Relaxed point defects in Al16P8I13Br11 (P1)

Each is one defect in a periodic cell, named by the atoms that it adds and removes. Nearby atoms may have rearranged, and its site needn't be the most stable one. Unless it was free, the lattice is the bulk crystal's, which may come from another functional.

Te in place of one I atom (Al16Br11I12P8Te, charge -1), relaxed in r2SCAN:
48
Lattice="0.0106 11.4618 -0.0075 11.5131 0.0106 -0.0042 5.7561 -5.7176 -11.1529" pbc="T T T"
Al 14.527 5.714 -11.109
Al 8.561 -5.566 -10.957
P 15.892 -4.278 -9.786
I 13.074 -1.456 -9.836
Br 7.064 -1.423 -9.756
Br 15.934 1.422 -9.789
I 10.04 1.515 -9.78
P 7.155 4.29 -9.796
I 13.038 4.353 -9.685
Te 9.973 -4.231 -9.563
Al 5.813 5.75 -8.553
Al 14.509 -2.865 -8.368
Al 8.525 2.908 -8.364
Al 5.74 0.002 -8.319
P 4.387 -1.416 -7.006
Br 9.774 -1.296 -7.002
P 7.108 1.426 -7.028
Br 13.265 1.358 -7.006
Br 13.322 7.282 -6.955
Br 9.704 4.165 -6.878
I 4.293 4.341 -6.912
I 7.253 7.222 -6.921
Al 8.427 -0.05 -5.693
Al 3.077 0.075 -5.685
Al 5.673 -2.699 -5.458
Al 5.825 2.698 -5.479
I 10.083 7.299 -4.353
I 12.951 -1.479 -4.285
I 12.914 4.159 -4.311
P 7.169 -1.36 -4.154
P 4.342 1.384 -4.152
I 10.043 1.509 -4.239
Br 7.127 4.001 -4.168
Br 4.374 7.453 -4.174
Al 5.741 -0.009 -2.839
Al 2.858 2.769 -2.793
Al 8.655 8.693 -2.833
Al 11.519 0.015 -2.643
I 1.402 7.2 -1.458
Br 4.337 10.159 -1.469
Br 7.225 1.305 -1.411
P 1.455 1.372 -1.392
I 4.288 4.28 -1.421
I 7.257 7.193 -1.405
P 10.073 10.073 -1.41
Br 10.224 4.088 -1.337
Al 11.518 2.732 -0.074
Al 11.544 8.721 -0.062

Te in place of one I atom (Al16Br11I12P8Te, charge +1), loosely relaxed in r2SCAN:
48
Lattice="0.0106 11.4618 -0.0075 11.5131 0.0106 -0.0042 5.7561 -5.7176 -11.1529" pbc="T T T"
Al 8.454 5.694 -11.159
Al 14.522 5.677 -11.125
P 15.829 -4.261 -9.805
Br 6.979 -1.408 -9.786
I 13.122 -1.316 -9.761
Br 15.909 1.465 -9.788
P 7.069 4.299 -9.819
Te 10.018 -4.316 -9.71
I 10.082 1.493 -9.699
I 13.044 4.299 -9.711
Al 8.516 2.967 -8.456
Al 5.727 5.774 -8.548
Al 14.501 -2.83 -8.348
Al 5.744 0.091 -8.312
Br 9.789 4.728 -7.516
P 4.378 -1.339 -7.014
Br 9.77 -1.328 -7.01
P 7.16 1.511 -7.016
I 7.21 7.227 -6.957
Br 13.281 7.294 -6.985
I 4.251 4.313 -6.941
Br 13.227 1.524 -6.818
Al 8.461 -0.028 -5.714
Al 3.045 0.1 -5.662
Al 5.67 -2.628 -5.494
Al 5.828 2.749 -5.464
I 12.934 -1.51 -4.306
I 10.073 1.574 -4.287
I 10.102 7.209 -4.346
P 7.214 -1.377 -4.187
Br 7.099 4.085 -4.157
Br 4.384 7.512 -4.216
P 4.402 1.341 -4.128
I 13.453 4.461 -3.882
Al 5.805 -0.06 -2.854
Al 8.636 8.606 -2.869
Al 11.444 -0.051 -2.718
Al 2.922 2.536 -2.679
P 10.023 10.03 -1.456
Br 4.295 10.116 -1.468
P 1.344 1.304 -1.404
Br 7.264 1.273 -1.443
Br 10.2 4.102 -1.429
I 7.19 7.176 -1.425
I 1.47 7.25 -1.398
I 4.331 3.463 -0.607
Al 11.414 2.757 -0.099
Al 11.478 8.712 -0.1

Te in place of one I atom (Al16Br11I12P8Te, charge +3), loosely relaxed in r2SCAN:
48
Lattice="0.0106 11.4618 -0.0075 11.5131 0.0106 -0.0042 5.7561 -5.7176 -11.1529" pbc="T T T"
Al 14.462 -5.645 -11.126
Al 17.211 3.07 -11.143
I 9.588 1.417 -10.186
Te 10.371 -4.214 -9.967
P 15.823 -4.255 -9.752
Br 6.966 -1.441 -9.772
I 13.141 -1.334 -9.761
Br 15.916 1.485 -9.761
P 7.168 4.346 -9.802
I 12.676 4.619 -9.777
Al 5.769 5.781 -8.534
Al 8.429 2.86 -8.398
Al 14.483 -2.847 -8.286
Al 5.71 0.027 -8.284
Br 9.897 4.152 -7.236
P 4.381 -1.4 -6.971
Br 9.86 -1.289 -7.041
P 7.121 1.424 -6.993
I 4.247 4.307 -7.023
I 7.366 7.196 -7.008
Br 13.248 1.483 -6.881
Br 13.214 7.302 -6.943
Al 8.534 -0.036 -5.706
Al 3.042 0.084 -5.667
Al 5.751 -2.691 -5.509
Al 5.816 2.756 -5.485
I 12.916 -1.488 -4.278
I 10.126 1.583 -4.285
P 7.272 -1.403 -4.198
Br 7.05 4.126 -4.185
Br 4.518 7.403 -4.233
P 4.395 1.347 -4.15
I 13.411 4.441 -3.967
I 10.214 7.155 -3.981
Al 5.829 -0.051 -2.927
Al 11.467 0.002 -2.678
Al 2.896 2.544 -2.736
Al 8.614 8.698 -2.721
Br 7.311 1.345 -1.56
I 1.303 7.218 -1.472
Br 4.289 10.114 -1.542
Br 10.16 4.068 -1.422
P 10.023 10.109 -1.36
P 1.383 1.348 -1.35
I 7.171 7.333 -1.198
I 4.327 3.553 -0.7
Al 11.388 2.767 -0.067
Al 2.8 11.431 -0.047

Te in place of one I atom (Al16Br11I12P8Te, atomic moments summing to 0.6 μB), relaxed in r2SCAN:
48
Lattice="0.0106 11.4618 -0.0075 11.5131 0.0106 -0.0042 5.7561 -5.7176 -11.1529" pbc="T T T"
Al 8.498 -5.69 -11.105
Al 14.534 5.714 -11.084
P 15.896 -4.279 -9.759
I 13.051 -1.47 -9.824
Br 7.057 -1.432 -9.772
Br 15.953 1.449 -9.788
I 9.988 1.477 -9.81
P 7.153 4.29 -9.81
I 10.004 -4.298 -9.699
I 13.016 4.352 -9.682
Al 5.849 5.78 -8.481
Al 14.507 -2.863 -8.352
Al 8.515 2.886 -8.38
Al 5.747 0.018 -8.312
P 4.404 -1.41 -7.017
Br 9.797 -1.286 -6.968
P 7.117 1.437 -7.013
Br 13.268 1.354 -7.009
Br 9.72 4.226 -6.979
Te 7.437 7.259 -6.971
I 4.288 4.326 -6.925
Br 13.294 7.292 -6.947
Al 8.435 -0.031 -5.665
Al 3.086 0.072 -5.694
Al 5.761 -2.714 -5.525
Al 5.818 2.72 -5.476
I 9.968 7.234 -4.352
I 12.951 -1.478 -4.273
I 12.921 4.204 -4.313
I 10.045 1.553 -4.237
Br 7.125 4.06 -4.207
Br 4.455 7.438 -4.228
P 7.166 -1.334 -4.134
P 4.333 1.394 -4.149
Al 5.751 0.029 -2.844
Al 2.858 2.798 -2.814
Al 8.607 8.709 -2.801
Al 11.503 0.024 -2.661
I 1.342 7.188 -1.526
Br 7.211 1.319 -1.388
P 1.438 1.402 -1.396
I 4.307 4.248 -1.39
I 7.236 7.211 -1.356
P 10.067 10.083 -1.415
Br 4.303 10.166 -1.423
Br 10.177 4.086 -1.348
Al 11.459 2.748 -0.069
Al 11.537 8.72 -0.089

Te in place of one I atom (Al16Br11I12P8Te, charge +2, atomic moments summing to 0.6 μB), loosely relaxed in r2SCAN:
48
Lattice="0.0106 11.4618 -0.0075 11.5131 0.0106 -0.0042 5.7561 -5.7176 -11.1529" pbc="T T T"
Al 14.466 -5.694 -11.134
Te 10.386 -4.2 -9.997
P 15.823 -4.275 -9.771
Br 6.975 -1.419 -9.783
I 13.157 -1.351 -9.783
I 9.965 1.457 -9.805
Br 15.941 1.498 -9.775
P 7.194 4.318 -9.786
I 12.641 4.64 -9.76
Al 5.779 5.764 -8.56
Al 14.501 -2.845 -8.306
Al 5.719 0.054 -8.293
Al 8.519 2.889 -8.348
Br 9.797 4.307 -7.085
P 4.386 -1.383 -6.985
Br 9.827 -1.316 -7.012
P 7.125 1.448 -6.991
I 4.25 4.311 -7.02
I 7.325 7.202 -7.032
Br 13.218 7.325 -6.956
Br 13.242 1.47 -6.9
Al 8.497 -0.041 -5.704
Al 3.023 0.072 -5.67
Al 5.744 -2.677 -5.517
Al 5.803 2.742 -5.477
I 12.903 -1.5 -4.276
I 10.11 1.562 -4.279
Br 4.484 7.415 -4.266
P 7.244 -1.395 -4.187
I 10.029 7.182 -4.247
P 4.367 1.344 -4.147
Br 7.002 4.112 -4.144
I 13.332 4.415 -3.985
Al 5.8 -0.059 -2.923
Al 8.628 8.647 -2.782
Al 11.447 -0.024 -2.664
Al 2.864 2.552 -2.749
Br 7.297 1.322 -1.554
I 1.42 7.24 -1.459
Br 4.292 10.101 -1.521
P 1.372 1.339 -1.353
Br 10.185 4.08 -1.435
P 10.027 10.055 -1.362
I 7.172 7.317 -1.244
I 4.308 3.596 -0.724
Al 11.388 2.769 -0.069
Al 0.035 8.728 -0.047
Al 2.78 11.412 -0.046
